Relaxed structures from a DFT study of interstitial Hf near the interface of monoclinic HfO2(001) on amorphous SiO2

They can include metastable forms and reference structures, such as a clean host or a free molecule. Learned potentials proposed many of the starting structures, and made any amorphous part.

A periodic cell (Hf51O178Si39, charge +4), relaxed in r2SCAN:
268
Lattice="11.4649 0 0 0.1224 11.5557 0 0 0 26.6217" pbc="T T T"
O 7.431 1.022 0.012
O 0.577 4.251 0.008
O 9.218 7.848 -0.002
O 10.464 1.962 0.096
O 6.361 3.505 0.076
O 1.595 6.909 0.112
O 0.856 9.37 0.305
O 4.33 10.621 0.319
O 2.873 2.406 0.521
O 5.543 7.087 0.524
O 9.666 5.24 0.689
Hf 3.656 6.563 0.739
Hf 0.867 2.229 1.08
Hf 10.366 9.134 1.127
Hf 6.076 11.363 1.068
Hf 7.8 4.451 1.206
Hf 9.251 0.865 1.364
Hf 4.572 3.087 1.445
Hf 6.959 8.004 1.507
Hf 0.258 5.559 1.619
Hf 2.569 10.12 1.625
O 1.379 0.346 1.673
O 3.857 4.923 1.834
O 8.455 2.748 1.863
O 10.939 7.405 1.952
O 6.168 9.75 2.174
O 5.505 1.406 2.274
O 7.808 6.16 2.339
O 3.317 8.313 2.253
O 10.241 10.768 2.368
O 1.001 3.701 2.486
O 10.846 1.678 2.636
O 8.774 8.67 2.618
O 6.356 3.996 2.705
O 7.859 0.354 2.831
O 1.804 6.187 2.793
O 3.963 10.888 2.875
O 3.611 2.795 3.218
O 10.463 5.132 3.211
O 1.29 9.722 3.169
O 5.918 7.502 3.269
Hf 0.274 0.019 3.669
Hf 7.195 2.312 3.69
Hf 9.557 6.964 3.69
Hf 2.676 4.596 3.78
Hf 4.966 9.262 3.81
Hf 4.005 0.994 4.146
Hf 10.927 3.328 4.148
Hf 6.363 5.697 4.134
Hf 1.801 7.893 4.083
Hf 8.67 10.268 4.1
O 1.999 0.725 4.418
O 8.928 2.899 4.478
O 4.399 5.299 4.504
O 11.285 7.531 4.527
O 6.737 9.85 4.603
O 5.919 1.311 4.971
O 8.287 5.93 5.009
O 3.668 8.207 5.042
O 10.576 10.564 4.963
O 1.368 3.604 5.077
O 11.22 1.461 5.285
O 6.686 3.765 5.316
O 9.02 8.402 5.306
O 2.125 6.055 5.383
O 4.477 10.696 5.385
O 8.31 11.449 5.741
O 1.415 8.972 5.835
O 3.641 2.038 5.909
O 10.545 4.364 5.892
O 6.005 6.676 5.933
Hf 1.623 1.724 6.342
Hf 8.537 4.037 6.357
Hf 3.98 6.337 6.394
Hf 10.911 8.608 6.351
Hf 6.342 10.941 6.375
Hf 9.932 0.424 6.716
Hf 5.376 2.765 6.753
Hf 0.809 5.055 6.822
Hf 7.743 7.356 6.801
Hf 3.136 9.637 6.759
O 2.2 11.436 7.036
O 9.045 2.252 7.146
O 4.467 4.555 7.16
O 11.38 6.856 7.213
O 6.848 9.164 7.172
O 6.246 1.052 7.637
O 10.925 10.278 7.578
O 1.696 3.333 7.697
O 8.612 5.649 7.691
O 4.058 7.954 7.706
O 0.131 1.271 7.926
O 4.83 10.498 7.95
O 7.06 3.609 7.975
O 2.491 5.894 8.027
O 9.4 8.18 8.002
O 8.791 0.03 8.43
O 4.316 2.433 8.526
O 2.023 9.271 8.47
O 11.177 4.687 8.581
O 6.679 7.006 8.619
Hf 7.941 1.861 8.936
Hf 1.116 11.098 8.9
Hf 3.361 4.207 9.022
Hf 5.698 8.8 8.99
Hf 10.25 6.505 9.091
Hf 4.713 0.597 9.323
Hf 0.178 2.886 9.408
Hf 9.382 9.808 9.388
Hf 7.114 5.202 9.467
Hf 2.507 7.543 9.496
O 2.725 0.248 9.665
O 7.413 9.48 9.786
O 9.663 2.389 9.878
O 5.12 4.867 9.893
O 0.554 7.058 9.926
O 11.268 10.133 10.169
O 6.609 0.847 10.254
O 2.048 3.182 10.301
O 9.002 5.325 10.323
O 4.457 7.731 10.376
O 0.485 0.987 10.544
O 7.357 3.287 10.541
O 5.162 10.236 10.536
O 2.864 5.609 10.66
O 9.711 7.905 10.704
O 4.331 1.63 11.074
O 2.127 8.823 11.097
O 8.988 10.979 11.109
O 11.27 3.86 11.252
O 6.744 6.129 11.502
Hf 2.323 1.223 11.568
Hf 9.228 3.61 11.617
Hf 4.724 5.908 11.688
Hf 0.113 8.225 11.733
Hf 7.075 10.479 11.651
Hf 6.143 2.203 11.833
Hf 3.876 9.47 11.928
Hf 10.773 11.549 11.857
Hf 1.563 4.601 12.084
O 3.025 11.135 12.333
O 7.56 8.803 12.436
O 5.026 3.879 12.527
Hf 8.381 7.048 12.495
O 1.463 6.866 12.596
O 11.027 9.826 12.678
O 9.656 1.666 12.803
O 7.236 0.672 12.889
O 2.566 2.905 12.867
O 4.014 7.693 12.999
O 0.739 0.69 13.149
O 7.632 3.07 13.068
O 9.338 4.973 13.065
O 5.446 10.526 13.117
O 10.46 7.094 13.218
O 3.28 5.395 13.321
O 4.813 1.621 13.615
Si 4.014 3.123 13.601
Si 2.713 6.898 13.635
Si 8.274 1.703 13.685
O 0.444 4.776 13.667
Si 10.564 5.589 13.966
Si 5.042 0.072 14.286
O 1.613 9.88 14.293
O 7.956 6.915 14.421
Si 0.861 11.352 14.502
O 10.778 11.091 14.973
O 3.887 3.512 15.119
O 2.283 7.462 15.087
O 3.903 11.153 15.124
O 8.232 1.656 15.302
O 6.17 0.24 15.41
O 8.991 9.105 15.363
O 10.339 5.387 15.548
Si 1.615 8.869 15.582
O 1.499 0.453 15.79
Si 8.201 7.737 15.79
Si 10.302 9.847 15.922
O 11.531 8.77 16.026
Si 6.907 1.388 16.27
O 6.053 2.771 16.4
Si 2.909 11.194 16.388
Si 4.666 3.614 16.529
O 6.807 8.063 16.517
O 2.483 9.648 16.721
O 4.832 5.195 16.807
O 9.047 6.993 16.98
Si 10.227 5.898 17.083
O 9.95 10.457 17.36
O 0.173 6.551 17.533
O 3.665 3.011 17.63
O 3.429 0.376 17.667
O 7.132 0.804 17.759
O 4.605 7.707 17.756
Si 6.095 8.35 17.926
Si 4.219 6.144 17.981
O 2.634 5.986 18.132
O 9.936 4.763 18.245
O 6.21 9.936 18.173
Si 3.134 1.761 18.479
O 1.543 1.835 18.719
Si 1.2 6.339 18.758
Si 9.994 10.65 18.946
Si 6.99 11.174 18.86
O 10.796 0.366 19.292
O 4.947 5.621 19.336
O 6.696 7.607 19.267
O 8.457 10.799 19.457
O 10.695 9.363 19.64
Si 10.668 4.394 19.672
O 0.638 5.144 19.696
O 1.29 7.671 19.66
Si 0.351 1.512 19.765
O 3.961 1.799 19.87
O 10.912 2.826 19.924
O 5.895 0.048 20.092
Si 6.146 6.35 20.121
O 7.338 5.317 20.429
Si 0.596 8.919 20.368
O 1.713 10.108 20.41
Si 4.742 0.832 20.896
O 9.801 4.85 20.981
O 1.093 1.032 21.157
Si 2.047 11.236 21.52
Si 8.323 4.801 21.587
O 5.507 6.73 21.586
O 3.66 11.514 21.618
O 0.186 8.576 21.925
O 5.566 1.637 22.066
O 7.864 3.288 22.052
O 5.518 4.172 22.526
Si 6.427 2.852 22.672
Si 5.079 5.708 22.748
O 8.204 5.806 22.908
O 1.423 10.647 22.936
O 3.516 5.691 23.104
Si 0.444 9.393 23.274
O 10.552 9.88 24.034
O 5.835 6.175 24.115
Si 7.397 6.472 24.131
O 1.383 4.965 24.212
O 6.749 2.429 24.26
O 3.359 3.226 24.254
O 7.602 8.07 24.325
O 9.968 0.861 24.388
Si 2.985 4.827 24.359
O 1.074 8.367 24.391
O 8.049 10.634 24.413
O 10.706 3.424 24.524
O 5.477 9.682 24.635
O 3.34 11.266 24.692
Si 9.601 10.913 24.803
Si 7.07 9.455 24.965
Si 10.894 1.938 25.12
Si 0.109 4.683 25.101
O 10.68 6.059 25.133
Hf 3.065 1.619 25.257
O 1.02 1.632 25.421
Si 4.108 10.06 25.391
O 7.991 5.8 25.552
Si 6.489 2.118 25.794
O 3.568 5.387 25.762
Si 1.57 8.292 25.892
O 3.176 8.751 25.869
O 5.029 1.457 26.141
Si 9.433 6.328 26.114
O 9.761 10.803 26.462
O 7.095 9.594 26.602

A periodic cell (Hf51O178Si39, charge +4), relaxed in HSE06:
268
Lattice="11.4649 0 0 0.1224 11.5557 0 0 0 26.6217" pbc="T T T"
O 7.425 1.023 0.013
O 0.573 4.254 0.014
O 10.47 1.961 0.101
O 6.392 3.514 0.078
O 1.615 6.925 0.111
O 0.859 9.371 0.316
O 4.344 10.645 0.327
O 2.869 2.409 0.529
O 5.535 7.085 0.537
O 9.658 5.249 0.676
Hf 3.654 6.555 0.747
Hf 0.872 2.225 1.086
Hf 10.369 9.128 1.128
Hf 6.094 11.364 1.09
Hf 7.816 4.441 1.225
Hf 9.258 0.862 1.367
Hf 4.579 3.079 1.448
Hf 6.948 7.997 1.518
Hf 0.249 5.556 1.626
Hf 2.577 10.12 1.631
O 1.382 0.343 1.684
O 3.859 4.913 1.836
O 8.46 2.735 1.879
O 10.935 7.399 1.96
O 6.165 9.742 2.18
O 5.507 1.408 2.286
O 7.803 6.157 2.343
O 3.318 8.317 2.266
O 10.237 10.765 2.372
O 0.991 3.702 2.491
O 10.851 1.669 2.637
O 8.776 8.663 2.613
O 6.364 3.986 2.711
O 7.846 0.337 2.809
O 1.805 6.181 2.789
O 3.968 10.884 2.884
O 3.609 2.788 3.214
O 10.452 5.125 3.204
O 1.293 9.719 3.168
O 5.918 7.498 3.276
Hf 0.277 0.011 3.669
Hf 7.194 2.302 3.696
Hf 9.557 6.959 3.689
Hf 2.676 4.589 3.776
Hf 4.965 9.256 3.815
Hf 6.359 5.691 4.141
Hf 1.798 7.888 4.088
Hf 8.667 10.258 4.101
Hf 3.999 0.991 4.154
Hf 10.924 3.32 4.153
O 1.996 0.723 4.426
O 8.927 2.894 4.484
O 4.396 5.294 4.508
O 11.283 7.527 4.531
O 6.736 9.85 4.608
O 5.913 1.311 4.976
O 8.28 5.932 5.01
O 3.663 8.207 5.048
O 10.57 10.565 4.964
O 1.362 3.603 5.077
O 11.222 1.457 5.283
O 6.69 3.759 5.315
O 9.022 8.4 5.3
O 2.128 6.05 5.377
O 4.481 10.691 5.387
O 8.309 11.451 5.73
O 1.414 8.969 5.832
O 3.639 2.038 5.908
O 10.543 4.363 5.886
O 6.002 6.671 5.933
Hf 1.624 1.724 6.34
Hf 10.912 8.608 6.348
Hf 8.538 4.035 6.356
Hf 3.979 6.337 6.392
Hf 6.345 10.941 6.373
Hf 9.929 0.424 6.716
Hf 5.373 2.768 6.757
Hf 0.806 5.057 6.823
Hf 7.739 7.357 6.803
Hf 3.133 9.639 6.762
O 2.197 11.436 7.038
O 9.043 2.25 7.149
O 4.463 4.554 7.162
O 11.377 6.856 7.214
O 6.845 9.163 7.174
O 6.239 1.052 7.639
O 10.92 10.279 7.576
O 1.689 3.335 7.698
O 8.603 5.65 7.689
O 4.05 7.954 7.706
O 0.132 1.27 7.921
O 4.833 10.495 7.948
O 7.062 3.604 7.97
O 2.491 5.89 8.02
O 9.4 8.178 7.995
O 8.787 0.028 8.423
O 4.314 2.433 8.521
O 2.022 9.274 8.47
O 11.174 4.686 8.573
O 6.678 7.007 8.614
Hf 7.939 1.857 8.932
Hf 1.114 11.099 8.894
Hf 3.359 4.205 9.017
Hf 5.697 8.799 8.986
Hf 10.25 6.502 9.084
Hf 4.708 0.595 9.323
Hf 0.172 2.885 9.407
Hf 9.376 9.804 9.39
Hf 7.111 5.202 9.466
Hf 2.501 7.54 9.494
O 2.721 0.256 9.662
O 7.408 9.484 9.787
O 9.66 2.389 9.877
O 5.117 4.87 9.891
O 0.55 7.056 9.927
O 11.26 10.147 10.163
O 6.601 0.854 10.254
O 2.041 3.19 10.302
O 8.996 5.323 10.312
O 4.45 7.737 10.372
O 0.487 0.991 10.543
O 7.359 3.286 10.531
O 5.161 10.235 10.534
O 2.864 5.61 10.652
O 9.715 7.906 10.693
O 4.327 1.636 11.065
O 2.123 8.813 11.094
O 8.984 10.975 11.105
O 11.265 3.865 11.24
O 6.742 6.132 11.496
Hf 2.326 1.226 11.562
Hf 9.227 3.612 11.607
Hf 7.074 10.48 11.648
Hf 4.722 5.913 11.678
Hf 0.11 8.221 11.73
Hf 6.136 2.211 11.828
Hf 3.87 9.471 11.923
Hf 10.772 11.545 11.851
Hf 1.558 4.605 12.077
O 3.016 11.132 12.317
O 7.55 8.803 12.435
O 5.024 3.886 12.521
Hf 8.371 7.051 12.509
O 1.458 6.859 12.597
O 11.032 9.826 12.668
O 9.647 1.661 12.797
O 7.225 0.68 12.883
O 2.565 2.91 12.863
O 4.008 7.685 12.985
O 0.728 0.678 13.149
O 7.634 3.07 13.052
O 9.324 4.981 13.055
O 5.438 10.536 13.111
O 10.451 7.089 13.213
O 3.276 5.391 13.311
O 4.81 1.634 13.599
Si 4.011 3.137 13.593
Si 2.712 6.893 13.626
Si 8.268 1.705 13.676
O 0.429 4.77 13.651
Si 10.554 5.583 13.956
Si 5.039 0.088 14.272
O 1.614 9.876 14.29
O 7.949 6.917 14.431
Si 0.85 11.337 14.498
O 10.775 11.064 14.98
O 3.901 3.52 15.111
O 2.295 7.465 15.075
O 3.896 11.188 15.109
O 8.221 1.668 15.291
O 6.162 0.26 15.398
O 9.014 9.072 15.404
O 10.339 5.372 15.537
Si 1.633 8.87 15.577
O 1.483 0.442 15.785
Si 8.203 7.714 15.81
Si 10.321 9.828 15.945
O 0.095 8.768 16.044
Si 6.903 1.398 16.264
O 6.053 2.78 16.411
Si 2.905 11.201 16.373
Si 4.665 3.618 16.528
O 6.816 8.058 16.536
O 2.512 9.65 16.702
O 4.817 5.197 16.812
O 9.03 6.938 16.988
Si 10.224 5.86 17.078
O 9.98 10.445 17.378
O 0.161 6.524 17.531
O 3.66 3.008 17.619
O 3.411 0.382 17.656
O 7.131 0.799 17.744
O 4.609 7.707 17.762
Si 6.097 8.347 17.939
Si 4.211 6.149 17.985
O 2.627 6.001 18.141
O 9.948 4.72 18.235
O 6.22 9.931 18.187
Si 3.129 1.763 18.472
O 1.544 1.844 18.726
Si 1.185 6.334 18.759
Si 6.995 11.178 18.856
Si 10.001 10.66 18.96
O 10.8 0.378 19.294
O 4.938 5.62 19.334
O 6.69 7.603 19.278
O 8.462 10.817 19.453
Si 10.669 4.382 19.673
O 0.63 5.142 19.7
O 1.258 7.668 19.656
O 10.689 9.384 19.68
Si 0.36 1.512 19.774
O 3.965 1.794 19.856
O 10.926 2.824 19.954
O 5.905 0.059 20.085
Si 6.135 6.345 20.12
O 7.32 5.306 20.425
Si 0.592 8.917 20.382
O 1.724 10.089 20.417
Si 4.749 0.837 20.884
O 9.785 4.848 20.965
O 1.106 1.016 21.155
Si 2.063 11.224 21.516
Si 8.314 4.807 21.58
O 5.495 6.725 21.58
O 3.673 11.511 21.603
O 0.196 8.572 21.939
O 5.567 1.649 22.051
O 7.859 3.3 22.066
O 5.515 4.176 22.542
Si 6.422 2.856 22.676
Si 5.078 5.712 22.75
O 8.202 5.83 22.883
O 1.445 10.641 22.935
O 3.519 5.698 23.113
Si 0.458 9.397 23.278
O 10.57 9.894 24.034
O 5.845 6.194 24.102
Si 7.404 6.495 24.11
O 1.389 4.963 24.219
O 6.733 2.418 24.262
O 3.357 3.235 24.258
O 7.601 8.09 24.311
O 9.982 0.862 24.397
Si 2.989 4.833 24.364
O 1.085 8.381 24.401
O 8.064 10.638 24.425
O 10.721 3.418 24.527
O 5.487 9.703 24.647
O 3.362 11.29 24.699
Si 9.615 10.915 24.808
Si 7.077 9.465 24.971
Si 10.904 1.938 25.129
Si 0.117 4.679 25.104
O 10.69 6.05 25.127
Hf 3.07 1.635 25.264
O 1.026 1.633 25.44
Si 4.121 10.084 25.402
O 8.003 5.824 25.521
Si 6.493 2.127 25.8
O 3.57 5.389 25.766
Si 1.582 8.308 25.898
O 3.177 8.79 25.883
Si 9.44 6.332 26.096
O 5.025 1.502 26.171
O 9.772 10.804 26.465
O 9.252 7.851 26.601
O 7.102 9.588 26.608

A periodic cell (Hf51O178Si39, charge +3, net moment 1 μB), relaxed in HSE06:
268
Lattice="11.4649 0 0 0.1224 11.5557 0 0 0 26.6217" pbc="T T T"
O 10.463 1.892 0.035
O 6.502 3.581 0.045
O 3.766 10.981 0.047
O 7.342 0.975 0.113
O 1.222 6.718 0.146
O 7.884 8.946 0.082
O 0.607 9.313 0.45
O 9.648 5.312 0.542
O 2.843 2.434 0.621
O 5.439 7.043 0.585
Hf 3.529 6.678 0.744
Hf 10.01 9.036 0.999
Hf 0.839 2.202 1.089
Hf 5.517 11.453 1.09
Hf 7.871 4.468 1.232
Hf 9.195 0.846 1.355
Hf 4.549 3.195 1.497
Hf 2.385 10.027 1.501
Hf 0.151 5.556 1.557
Hf 6.834 7.9 1.612
O 1.28 0.296 1.685
O 3.737 4.975 1.84
O 8.477 2.765 1.872
O 6.006 9.724 1.872
O 10.673 7.361 1.971
O 5.471 1.478 2.352
O 7.749 6.148 2.387
O 10.127 10.724 2.357
O 0.929 3.738 2.466
O 3.298 8.384 2.476
O 10.814 1.682 2.621
O 4.013 11.012 2.627
O 6.327 4.011 2.693
O 8.629 8.647 2.657
O 1.681 6.251 2.788
O 7.947 0.477 2.994
O 3.577 2.866 3.244
O 10.328 5.095 3.172
O 1.273 9.737 3.211
O 5.865 7.54 3.382
Hf 0.234 -0.001 3.62
Hf 7.175 2.314 3.688
Hf 2.598 4.657 3.744
Hf 9.53 6.968 3.698
Hf 4.856 9.3 3.73
Hf 3.959 1.04 4.12
Hf 10.878 3.333 4.121
Hf 1.781 7.923 4.114
Hf 8.653 10.298 4.061
Hf 6.314 5.674 4.176
O 1.962 0.754 4.375
O 6.656 9.973 4.443
O 8.886 2.941 4.498
O 4.338 5.34 4.496
O 11.249 7.543 4.536
O 5.878 1.335 4.994
O 10.542 10.575 4.969
O 1.315 3.631 5.059
O 8.231 5.934 5.051
O 3.663 8.252 5.103
O 11.184 1.466 5.269
O 6.639 3.783 5.316
O 8.976 8.406 5.317
O 4.387 10.73 5.28
O 2.089 6.077 5.379
O 8.275 11.383 5.789
O 3.601 2.043 5.896
O 10.511 4.382 5.883
O 1.376 8.973 5.865
O 5.969 6.626 5.983
Hf 1.583 1.736 6.303
Hf 8.508 4.052 6.344
Hf 10.867 8.617 6.338
Hf 6.295 10.957 6.29
Hf 3.945 6.349 6.39
Hf 9.904 0.425 6.694
Hf 5.343 2.766 6.739
Hf 3.107 9.653 6.748
Hf 0.77 5.065 6.803
Hf 7.716 7.358 6.784
O 2.152 11.446 7.008
O 9.003 2.248 7.124
O 4.412 4.547 7.143
O 6.763 9.151 7.088
O 11.336 6.861 7.212
O 6.213 1.042 7.621
O 10.888 10.283 7.584
O 1.658 3.342 7.682
O 8.579 5.652 7.712
O 4.012 7.957 7.728
O 0.105 1.282 7.91
O 4.793 10.512 7.889
O 7.031 3.612 7.957
O 2.461 5.899 8.016
O 9.367 8.187 8
O 8.799 0.055 8.445
O 4.297 2.437 8.514
O 2.01 9.295 8.474
O 11.153 4.695 8.572
O 6.67 7.03 8.627
Hf 7.922 1.865 8.906
Hf 5.675 8.807 8.942
Hf 1.092 11.113 8.873
Hf 3.337 4.21 8.994
Hf 10.231 6.51 9.077
Hf 4.698 0.595 9.289
Hf 0.158 2.891 9.386
Hf 7.101 5.209 9.445
Hf 9.373 9.824 9.366
Hf 2.49 7.548 9.471
O 2.704 0.271 9.633
O 7.392 9.516 9.733
O 9.642 2.413 9.857
O 5.103 4.886 9.862
O 0.535 7.069 9.916
O 6.59 0.852 10.233
O 11.255 10.15 10.162
O 2.026 3.191 10.29
O 8.98 5.338 10.328
O 4.44 7.747 10.361
O 0.472 0.996 10.535
O 7.342 3.292 10.514
O 5.14 10.239 10.493
O 2.849 5.611 10.638
O 9.702 7.902 10.708
O 4.318 1.628 11.046
O 2.112 8.804 11.092
O 8.978 10.957 11.11
O 11.255 3.87 11.232
Hf 2.322 1.223 11.536
O 6.732 6.126 11.494
Hf 9.216 3.618 11.588
Hf 7.063 10.472 11.611
Hf 4.717 5.915 11.651
Hf 0.108 8.212 11.725
Hf 6.128 2.205 11.8
Hf 10.771 11.53 11.842
Hf 3.863 9.461 11.893
Hf 1.551 4.599 12.059
O 3.003 11.124 12.288
O 7.523 8.786 12.396
O 5.019 3.878 12.494
Hf 8.381 7.048 12.475
O 1.459 6.85 12.593
O 11.03 9.815 12.673
O 9.642 1.648 12.776
O 7.213 0.67 12.858
O 2.561 2.903 12.85
O 7.625 3.06 13.03
O 4.011 7.679 12.966
O 9.321 4.964 13.063
O 5.426 10.528 13.082
O 0.716 0.661 13.154
O 10.46 7.07 13.207
O 3.282 5.378 13.293
O 4.806 1.627 13.581
Si 8.26 1.693 13.644
Si 4.01 3.135 13.57
O 0.432 4.758 13.644
Si 2.722 6.88 13.609
Si 10.555 5.566 13.956
Si 5.036 0.08 14.243
O 1.627 9.859 14.283
O 8.005 6.935 14.421
Si 0.851 11.316 14.497
O 10.79 11.026 15.01
O 3.923 3.514 15.093
O 2.329 7.445 15.067
O 3.9 11.186 15.096
O 8.223 1.652 15.26
O 6.167 0.233 15.366
O 10.359 5.339 15.544
O 9.015 9.075 15.516
Si 1.658 8.845 15.563
O 1.49 0.424 15.783
Si 8.231 7.677 15.83
O 0.121 8.706 16.018
Si 10.367 9.794 15.992
Si 6.917 1.36 16.237
O 6.052 2.729 16.42
Si 2.915 11.187 16.364
Si 4.67 3.583 16.519
O 6.819 7.952 16.541
O 2.529 9.632 16.69
O 4.837 5.158 16.82
O 9.052 6.885 17.005
Si 10.251 5.811 17.093
O 0.185 6.486 17.541
O 10.159 10.398 17.454
O 3.643 2.976 17.591
O 3.425 0.355 17.654
O 7.194 0.735 17.697
O 4.623 7.665 17.787
Si 6.123 8.282 17.946
Si 4.229 6.103 17.997
O 2.645 5.951 18.152
O 6.291 9.866 18.157
O 9.991 4.678 18.266
Si 3.169 1.734 18.483
O 1.595 1.804 18.805
Si 1.21 6.314 18.77
Si 7.062 11.122 18.817
Si 10.084 10.626 19.032
O 4.958 5.565 19.341
O 6.709 7.545 19.292
O 10.839 0.366 19.398
O 8.52 10.768 19.434
O 1.311 7.669 19.631
Si 10.699 4.367 19.724
O 0.647 5.153 19.743
O 4.069 1.789 19.826
O 10.737 9.368 19.818
Si 0.418 1.49 19.868
O 5.971 0.012 20.028
O 10.997 2.817 20.032
Si 6.158 6.281 20.131
O 7.341 5.238 20.43
Si 0.678 8.885 20.439
O 1.785 10.076 20.44
Si 4.846 0.81 20.847
O 9.8 4.846 21.002
O 1.176 0.977 21.238
Si 2.169 11.189 21.548
O 3.772 11.465 21.52
Si 8.33 4.833 21.633
O 5.521 6.649 21.594
O 5.707 1.585 21.998
O 0.402 8.491 22.005
O 7.898 3.35 22.205
O 5.467 4.066 22.499
Si 6.452 2.81 22.718
Si 5.073 5.608 22.733
O 8.164 5.946 22.856
O 1.655 10.568 22.999
O 3.514 5.659 23.066
Si 0.648 9.325 23.348
O 10.726 9.831 24.016
O 5.826 6.021 24.111
Si 7.314 6.572 24.08
O 1.393 5.006 24.187
O 7.217 8.189 24.192
O 3.896 0.146 24.287
O 10.086 0.747 24.301
O 6.69 2.34 24.307
O 11.025 3.114 24.309
O 3.363 3.317 24.423
Si 2.972 4.909 24.382
O 1.249 8.368 24.522
O 8.219 10.517 24.497
O 10.462 5.567 24.719
Si 9.767 10.835 24.797
Si 0.136 4.47 24.972
Si 11.023 1.743 25.108
Si 4.271 10.364 25.137
Si 7.318 9.406 25.23
Hf 3.124 1.657 25.321
O 1.108 1.374 25.522
O 7.99 6.106 25.513
O 5.878 10.166 25.609
O 3.484 5.585 25.749
Si 9.577 6.276 25.826
Si 6.524 2.131 25.878
O 10.079 7.765 26.036
Si 1.329 8.19 26.103
O 5.008 1.661 26.332
O 9.85 10.841 26.444
O 2.88 8.567 26.55
O 0.485 4.132 26.557
